Relaxed structures from a DFT study of the gas-phase reaction SiCl3(CH2CH2CH3) + Si(O)(OSiH3)3 → SiCl3(CH2CH2CH2) + Si(OH)(OSiH3)3; second reactant: a molecular model of a non-bridging oxygen, surface modeled: silica

They can include metastable forms and fragments. Learned potentials proposed many of the starting structures.

A free molecule (3 C, 3 Cl, 6 H and 1 Si atoms, doublet), relaxed in ωB97X-D3(BJ):
13
pbc="F F F"
C -2.143 0.579 -0.442
H -2.894 1.301 -0.112
H -2.406 -0.109 -1.251
C -0.743 0.66 0.068
H -0.233 1.545 -0.367
H -0.751 0.85 1.156
C 0.089 -0.595 -0.236
H -0.38 -1.49 0.208
H 0.144 -0.773 -1.324
Si 1.822 -0.516 0.391
Cl 2.82 1.055 -0.435
Cl 1.849 -0.283 2.414
Cl 2.826 -2.224 -0.07

The products' complex (3 C, 3 Cl, 16 H, 4 O and 5 Si atoms, doublet), relaxed in ωB97X-D3(BJ):
31
pbc="F F F"
C -2.548 -0.884 1.71
H -1.887 -1.212 -0.336
H -3.406 -0.304 1.353
H -2.69 -1.961 1.858
C -1.384 -0.186 2.33
H -1.681 0.193 3.33
H -1.14 0.715 1.743
C -0.142 -1.077 2.479
H 0.174 -1.485 1.505
H -0.353 -1.938 3.136
Si 1.321 -0.203 3.181
Cl 0.884 0.564 5.018
Cl 2.888 -1.481 3.379
Cl 1.904 1.348 1.994
O -1.399 -1.242 -1.173
Si -0.173 -0.193 -1.364
O 1.185 -0.744 -0.668
Si 2.797 -0.677 -0.994
H 3.106 -1.506 -2.185
H 3.516 -1.208 0.187
H 3.212 0.725 -1.252
O 0.107 -0.017 -2.952
Si -0.767 -0.225 -4.332
H -0.933 -1.67 -4.621
H -2.101 0.411 -4.192
H -0.018 0.424 -5.435
O -0.572 1.231 -0.694
Si -0.079 2.797 -0.743
H 1.395 2.876 -0.9
H -0.73 3.486 -1.886
H -0.488 3.445 0.526

The reactants' complex (3 C, 3 Cl, 16 H, 4 O and 5 Si atoms, doublet), relaxed in ωB97X-D3(BJ):
31
pbc="F F F"
C 3.769 1.343 -0.625
H 4.745 0.833 -0.628
H 3.182 0.951 -1.472
H 3.947 2.416 -0.806
C 3.032 1.119 0.694
H 2.88 0.038 0.847
H 3.652 1.471 1.535
C 1.672 1.83 0.728
H 1.042 1.506 -0.116
H 1.792 2.924 0.639
Si 0.712 1.513 2.263
Cl 1.724 2.154 3.911
Cl 0.368 -0.488 2.526
Cl -1.093 2.459 2.242
O 0.803 -1.433 -0.231
Si -0.809 -1.195 -0.578
O -0.944 -1.707 -2.105
Si -1.357 -3.122 -2.849
H -0.867 -3.054 -4.245
H -2.833 -3.271 -2.838
H -0.734 -4.269 -2.144
O -1.766 -2.062 0.392
Si -2.759 -1.883 1.694
H -2.145 -2.535 2.874
H -2.991 -0.443 1.964
H -4.047 -2.547 1.373
O -1.173 0.375 -0.468
Si -2.222 1.516 -1.019
H -2.711 1.122 -2.365
H -1.499 2.806 -1.103
H -3.372 1.632 -0.091
